Relaxed structures: P213 CoSi(100) on Pnma BaBr2(100)

5 cells of CoSi(100) on 2 of BaBr2(100), with [02-1] along [010]; the film is strained by +1.4% and +1.0% in the plane and −0.6% along its normal. The learned potential PET-MAD placed the film on the substrate, for up to three pairs of terminations. DFT then relaxed up to 6 Å on each side of the interface, with the rest of the substrate held and the rest of the film rigid, and the same atoms of each slab alone.

The interface (20 Ba, 40 Br, 60 Co and 60 Si atoms), relaxed in r2SCAN+rVV10:
180
Lattice="9.8784 0 0 0 9.9239 0 0 0 48" pbc="T T F"
Br 1.23 3.157 7.347
Br 6.169 3.157 7.347
Br 1.233 9.135 7.606
Br 6.172 9.135 7.606
Ba 3.701 1.277 8.654
Ba 8.64 1.277 8.654
Ba 1.237 6.182 8.962
Ba 6.176 6.182 8.962
Br 3.708 4.383 9.779
Br 8.647 4.383 9.779
Br 3.709 8.252 10.547
Br 8.648 8.252 10.547
Br 1.233 1.643 11.125
Br 6.173 1.643 11.125
Br 1.234 5.674 12.149
Br 6.173 5.674 12.149
Ba 3.704 3.784 12.995
Ba 8.644 3.784 12.995
Ba 1.235 8.746 12.976
Ba 6.174 8.746 12.976
Br 3.704 0.692 13.86
Br 8.644 0.692 13.86
Br 3.704 6.655 14.814
Br 8.644 6.655 14.814
Br 1.235 3.269 15.277
Br 6.174 3.269 15.277
Br 1.235 9.232 16.231
Br 6.174 9.232 16.231
Ba 3.704 1.178 17.116
Ba 8.644 1.178 17.116
Ba 1.235 6.14 17.096
Ba 6.174 6.14 17.096
Br 3.704 4.269 17.981
Br 8.644 4.269 17.981
Br 3.704 8.231 18.935
Br 8.644 8.231 18.935
Br 1.235 1.693 19.398
Br 6.174 1.693 19.398
Br 1.235 5.654 20.352
Br 6.174 5.654 20.352
Ba 3.704 3.784 21.236
Ba 8.644 3.784 21.236
Ba 1.235 8.746 21.217
Ba 6.174 8.746 21.217
Br 8.679 0.697 22.132
Br 3.715 0.665 22.189
Br 3.755 6.75 22.971
Br 8.655 6.569 23.063
Br 5.997 3.346 23.387
Br 1.351 3.369 23.571
Br 6.419 9.194 24.527
Br 1.281 9.384 24.644
Ba 1.396 6.21 25.106
Ba 5.964 5.947 25.304
Ba 3.983 1.216 25.414
Ba 8.733 0.274 26.494
Br 6.789 2.823 26.652
Br 3.297 4.268 26.655
Br 8.655 6.826 26.698
Br 4.011 8.1 26.775
Co 4.829 8.838 29.042
Si 3.221 0.672 29.136
Co 6.903 2.91 29.092
Co 2.972 4.859 29.095
Co 8.872 6.884 29.094
Co 0.908 0.904 29.166
Si 9.252 2.61 29.154
Si 5.29 4.612 29.246
Si 1.336 6.576 29.179
Si 7.157 8.592 29.18
Si 5.795 0.942 29.745
Si 1.872 2.922 29.771
Si 7.818 4.931 29.801
Si 3.827 6.896 29.818
Si 9.758 8.897 29.788
Co 8.18 0.68 29.971
Co 4.251 2.661 29.998
Co 0.296 4.652 29.977
Co 6.209 6.634 29.981
Co 2.244 8.642 29.978
Co 8.364 3.098 31.218
Si 2.094 5.251 31.246
Co 0.443 7.076 31.217
Si 8.006 7.254 31.243
Co 6.342 9.068 31.227
Si 4.045 9.256 31.231
Co 2.445 1.127 31.262
Si 0.11 1.294 31.263
Si 6.056 3.257 31.258
Co 4.4 5.087 31.261
Si 7.369 1.048 32.066
Co 4.968 1.269 32.119
Si 3.423 3.035 32.081
Co 1.005 3.255 32.116
Si 9.348 5.02 32.067
Co 6.944 5.235 32.113
Si 5.393 7.006 32.074
Co 2.971 7.229 32.108
Si 1.439 8.999 32.07
Co 8.908 9.207 32.113
Si 3.181 0.678 33.442
Co 0.851 0.867 33.392
Si 9.103 2.664 33.435
Co 6.782 2.844 33.391
Si 5.157 4.648 33.439
Co 2.821 4.834 33.389
Si 1.198 6.633 33.433
Co 8.751 6.817 33.38
Si 7.124 8.62 33.431
Co 4.796 8.801 33.379
Si 5.767 0.93 34.242
Si 1.815 2.915 34.242
Si 7.743 4.9 34.242
Si 3.791 6.885 34.242
Si 9.718 8.87 34.242
Co 8.19 0.711 34.289
Co 4.239 2.696 34.289
Co 0.287 4.681 34.289
Co 6.215 6.666 34.289
Co 2.263 8.65 34.289
Co 2.406 1.132 35.55
Si 0.083 1.3 35.605
Co 8.333 3.117 35.55
Si 6.01 3.285 35.605
Co 4.382 5.102 35.55
Si 2.059 5.27 35.605
Co 0.431 7.086 35.55
Si 7.986 7.255 35.605
Co 6.358 9.071 35.55
Si 4.034 9.239 35.605
Si 7.366 1.048 36.407
Co 4.95 1.271 36.449
Si 3.415 3.032 36.407
Co 0.999 3.255 36.449
Si 9.342 5.017 36.407
Co 6.926 5.24 36.449
Si 5.39 7.002 36.407
Co 2.974 7.225 36.449
Si 1.439 8.987 36.407
Co 8.902 9.21 36.449
Co 0.841 0.847 37.694
Co 6.768 2.831 37.694
Co 2.817 4.816 37.694
Co 8.744 6.801 37.694
Co 4.793 8.786 37.694
Si 3.177 0.673 37.773
Si 9.104 2.658 37.773
Si 5.153 4.643 37.773
Si 1.202 6.627 37.773
Si 7.129 8.612 37.773
Co 8.171 0.721 38.565
Si 5.761 0.93 38.575
Co 4.22 2.706 38.565
Si 1.81 2.914 38.575
Co 0.268 4.691 38.565
Si 7.737 4.899 38.575
Co 6.195 6.675 38.565
Si 3.786 6.884 38.575
Co 2.244 8.66 38.565
Si 9.713 8.869 38.575
Co 2.392 1.088 39.842
Co 8.319 3.073 39.842
Co 4.367 5.058 39.842
Co 0.416 7.043 39.842
Co 6.343 9.027 39.842
Si 0.07 1.298 40.072
Si 5.997 3.283 40.072
Si 2.046 5.268 40.072
Si 7.973 7.253 40.072
Si 4.021 9.237 40.072
Co 4.965 1.323 40.627
Co 1.014 3.308 40.627
Co 6.941 5.293 40.627
Co 2.989 7.277 40.627
Co 8.916 9.262 40.627
Si 7.281 1.059 40.693
Si 3.33 3.044 40.693
Si 9.257 5.029 40.693
Si 5.306 7.013 40.693
Si 1.354 8.998 40.693

The strained slab of P213 CoSi(100) alone (60 Co and 60 Si atoms), relaxed in r2SCAN+rVV10:
120
Lattice="9.8784 0 0 0 9.9239 0 0 0 25.6" pbc="T T F"
Si 3.278 0.627 7.036
Si 9.204 2.611 7.036
Si 5.253 4.596 7.036
Si 1.302 6.581 7.036
Si 7.229 8.566 7.036
Co 0.927 0.905 7.078
Co 6.854 2.889 7.078
Co 2.903 4.874 7.078
Co 8.83 6.859 7.078
Co 4.878 8.844 7.078
Si 5.81 0.94 7.64
Si 1.858 2.925 7.64
Si 7.785 4.91 7.64
Si 3.834 6.895 7.64
Si 9.761 8.88 7.64
Co 8.196 0.687 7.842
Co 4.244 2.672 7.842
Co 0.293 4.657 7.842
Co 6.22 6.641 7.842
Co 2.269 8.626 7.842
Co 2.46 1.138 9.124
Si 0.117 1.32 9.145
Co 8.387 3.123 9.124
Si 6.044 3.305 9.145
Co 4.436 5.107 9.124
Si 2.093 5.29 9.145
Co 0.484 7.092 9.124
Si 8.02 7.274 9.145
Co 6.412 9.077 9.124
Si 4.068 9.259 9.145
Si 7.385 1.077 9.939
Si 3.434 3.062 9.939
Si 9.361 5.047 9.939
Si 5.41 7.032 9.939
Si 1.458 9.017 9.939
Co 4.975 1.294 9.992
Co 1.023 3.279 9.992
Co 6.95 5.264 9.992
Co 2.999 7.248 9.992
Co 8.926 9.233 9.992
Si 3.195 0.699 11.317
Co 0.867 0.881 11.268
Si 9.122 2.684 11.317
Co 6.793 2.866 11.268
Si 5.171 4.669 11.317
Co 2.842 4.851 11.268
Si 1.22 6.654 11.317
Co 8.769 6.836 11.268
Si 7.147 8.639 11.317
Co 4.818 8.82 11.268
Si 5.785 0.95 12.121
Si 1.833 2.935 12.121
Si 7.76 4.919 12.121
Si 3.809 6.904 12.121
Si 9.736 8.889 12.121
Co 8.208 0.731 12.168
Co 4.257 2.716 12.168
Co 0.305 4.7 12.168
Co 6.232 6.685 12.168
Co 2.281 8.67 12.168
Co 2.424 1.152 13.429
Co 8.351 3.136 13.429
Co 4.4 5.121 13.429
Co 0.449 7.106 13.429
Co 6.375 9.091 13.429
Si 0.101 1.319 13.484
Si 6.028 3.304 13.484
Si 2.077 5.289 13.484
Si 8.004 7.274 13.484
Si 4.052 9.259 13.484
Si 7.384 1.067 14.286
Co 4.968 1.29 14.328
Si 3.433 3.052 14.286
Co 1.017 3.275 14.328
Si 9.36 5.036 14.286
Co 6.944 5.259 14.328
Si 5.408 7.021 14.286
Co 2.992 7.244 14.328
Si 1.457 9.006 14.286
Co 8.919 9.229 14.328
Co 0.859 0.866 15.572
Co 6.786 2.851 15.572
Co 2.835 4.836 15.572
Co 8.762 6.82 15.572
Co 4.811 8.805 15.572
Si 3.195 0.693 15.652
Si 9.122 2.677 15.652
Si 5.171 4.662 15.652
Si 1.22 6.647 15.652
Si 7.146 8.632 15.652
Co 8.189 0.74 16.444
Co 4.237 2.725 16.444
Co 0.286 4.71 16.444
Co 6.213 6.695 16.444
Co 2.262 8.68 16.444
Si 5.779 0.949 16.454
Si 1.828 2.934 16.454
Si 7.755 4.919 16.454
Si 3.804 6.903 16.454
Si 9.731 8.888 16.454
Co 2.41 1.108 17.721
Co 8.337 3.092 17.721
Co 4.385 5.077 17.721
Co 0.434 7.062 17.721
Co 6.361 9.047 17.721
Si 0.088 1.318 17.951
Si 6.015 3.303 17.951
Si 2.064 5.287 17.951
Si 7.991 7.272 17.951
Si 4.039 9.257 17.951
Co 4.983 1.342 18.506
Co 1.032 3.327 18.506
Co 6.959 5.312 18.506
Co 3.007 7.297 18.506
Co 8.934 9.282 18.506
Si 7.299 1.078 18.572
Si 3.348 3.063 18.572
Si 9.275 5.048 18.572
Si 5.324 7.033 18.572
Si 1.372 9.018 18.572

The interface (20 Ba, 40 Br, 60 Co and 60 Si atoms), relaxed in r2SCAN+rVV10:
180
Lattice="9.8784 0 0 0 9.9239 0 0 0 48" pbc="T T F"
Br 3.713 6.532 6.882
Br 8.652 6.532 6.882
Br 1.242 9.693 7.75
Br 6.181 9.693 7.75
Ba 1.242 6.434 8.805
Ba 6.181 6.434 8.805
Ba 3.71 1.099 9.191
Ba 8.649 1.099 9.191
Br 3.703 4.207 9.761
Br 8.642 4.207 9.761
Br 3.707 8.261 10.819
Br 8.646 8.261 10.819
Br 1.238 1.682 11.373
Br 6.177 1.682 11.373
Br 1.235 5.663 12.163
Br 6.174 5.663 12.163
Ba 3.704 3.784 13.129
Ba 8.644 3.784 13.129
Ba 1.235 8.746 13.11
Ba 6.174 8.746 13.11
Br 3.704 0.692 13.994
Br 8.644 0.692 13.994
Br 3.704 6.655 14.949
Br 8.644 6.655 14.949
Br 1.235 3.269 15.411
Br 6.174 3.269 15.411
Br 1.235 9.232 16.366
Br 6.174 9.232 16.366
Ba 3.704 1.178 17.25
Ba 8.644 1.178 17.25
Ba 1.235 6.14 17.231
Ba 6.174 6.14 17.231
Br 3.704 4.269 18.115
Br 8.644 4.269 18.115
Br 3.704 8.231 19.069
Br 8.644 8.231 19.069
Br 1.235 1.693 19.532
Br 6.174 1.693 19.532
Br 1.235 5.654 20.486
Br 6.174 5.654 20.486
Ba 3.704 3.784 21.371
Ba 8.644 3.784 21.371
Ba 1.235 8.746 21.351
Ba 6.174 8.746 21.351
Br 3.628 0.717 22.243
Br 8.726 0.702 22.329
Br 3.695 6.781 23.017
Br 8.689 6.672 23.163
Br 6.212 3.282 23.65
Br 1.156 3.436 23.744
Br 6.165 9.319 24.501
Ba 6.134 6.264 25.087
Br 1.171 9.081 25.249
Ba 3.562 1.52 25.342
Ba 8.641 1.477 25.526
Br 3.961 4.611 26.467
Ba 1.144 5.987 26.635
Br 8.05 4.628 26.987
Br 5.999 1.174 27.247
Br 1.257 2.566 27.251
Co 7.883 5.053 29.511
Si 8.239 0.798 29.648
Co 5.89 1.134 29.61
Co 1.882 3.051 29.568
Si 6.187 6.781 29.587
Co 3.853 7.053 29.61
Si 2.265 8.752 29.576
Co 9.79 9.021 29.646
Si 4.216 2.818 29.657
Si 0.304 4.769 29.714
Si 2.839 5.088 30.204
Si 8.736 7.081 30.207
Si 4.8 9.075 30.215
Si 0.851 1.105 30.279
Si 6.791 3.145 30.276
Co 3.23 0.862 30.448
Co 5.203 4.848 30.415
Co 1.253 6.822 30.389
Co 7.181 8.794 30.428
Co 9.142 2.841 30.48
Co 7.354 1.298 31.702
Si 5.028 1.48 31.719
Co 3.368 3.297 31.698
Si 1.068 3.448 31.734
Co 9.301 5.288 31.699
Si 7.002 5.463 31.685
Co 5.393 7.263 31.698
Si 3.056 7.444 31.701
Co 1.452 9.228 31.706
Si 8.986 9.408 31.731
Si 2.415 1.229 32.537
Si 8.325 3.22 32.549
Si 4.386 5.217 32.514
Si 0.444 7.198 32.511
Si 6.364 9.18 32.525
Co 9.872 1.444 32.585
Co 5.923 3.452 32.571
Co 1.972 5.43 32.56
Co 7.908 7.417 32.572
Co 3.959 9.392 32.576
Co 5.767 1.049 33.848
Co 1.815 3.031 33.85
Co 7.74 5.023 33.843
Co 3.797 7.001 33.842
Si 8.093 0.861 33.902
Si 4.144 2.853 33.894
Si 0.193 4.84 33.895
Si 6.123 6.819 33.894
Si 2.176 8.799 33.898
Co 9.726 8.982 33.853
Co 3.232 0.897 34.749
Si 0.809 1.116 34.702
Co 9.159 2.881 34.749
Si 6.736 3.101 34.702
Co 5.208 4.866 34.749
Si 2.784 5.085 34.702
Co 1.256 6.851 34.749
Si 8.711 7.07 34.702
Co 7.183 8.836 34.749
Si 4.76 9.055 34.702
Co 7.326 1.318 36.01
Co 3.375 3.302 36.01
Co 9.302 5.287 36.01
Co 5.351 7.272 36.01
Co 1.399 9.257 36.01
Si 5.003 1.486 36.065
Si 1.052 3.47 36.065
Si 6.979 5.455 36.065
Si 3.027 7.44 36.065
Si 8.955 9.425 36.065
Si 2.408 1.233 36.867
Co 9.87 1.456 36.909
Si 8.335 3.218 36.867
Co 5.919 3.441 36.909
Si 4.383 5.202 36.867
Co 1.968 5.426 36.909
Si 0.432 7.187 36.867
Co 7.895 7.41 36.909
Si 6.359 9.172 36.867
Co 3.943 9.395 36.909
Si 8.097 0.858 38.233
Co 5.761 1.032 38.153
Si 4.146 2.843 38.233
Co 1.81 3.017 38.153
Si 0.195 4.828 38.233
Co 7.737 5.002 38.153
Si 6.122 6.813 38.233
Co 3.786 6.986 38.153
Si 2.17 8.798 38.233
Co 9.713 8.971 38.153
Co 3.213 0.906 39.025
Si 0.803 1.115 39.035
Co 9.14 2.891 39.025
Si 6.73 3.1 39.035
Co 5.188 4.876 39.025
Si 2.779 5.085 39.035
Co 1.237 6.861 39.025
Si 8.706 7.069 39.035
Co 7.164 8.846 39.025
Si 4.755 9.054 39.035
Co 7.312 1.274 40.302
Co 3.36 3.258 40.302
Co 9.287 5.243 40.302
Co 5.336 7.228 40.302
Co 1.385 9.213 40.302
Si 4.99 1.484 40.532
Si 1.039 3.469 40.532
Si 6.966 5.453 40.532
Si 3.014 7.438 40.532
Si 8.941 9.423 40.532
Co 0.007 1.508 41.087
Co 5.934 3.493 41.087
Co 1.982 5.478 41.087
Co 7.91 7.463 41.087
Co 3.958 9.448 41.087
Si 2.323 1.244 41.153
Si 8.25 3.229 41.153
Si 4.299 5.214 41.153
Si 0.347 7.199 41.153
Si 6.274 9.184 41.153
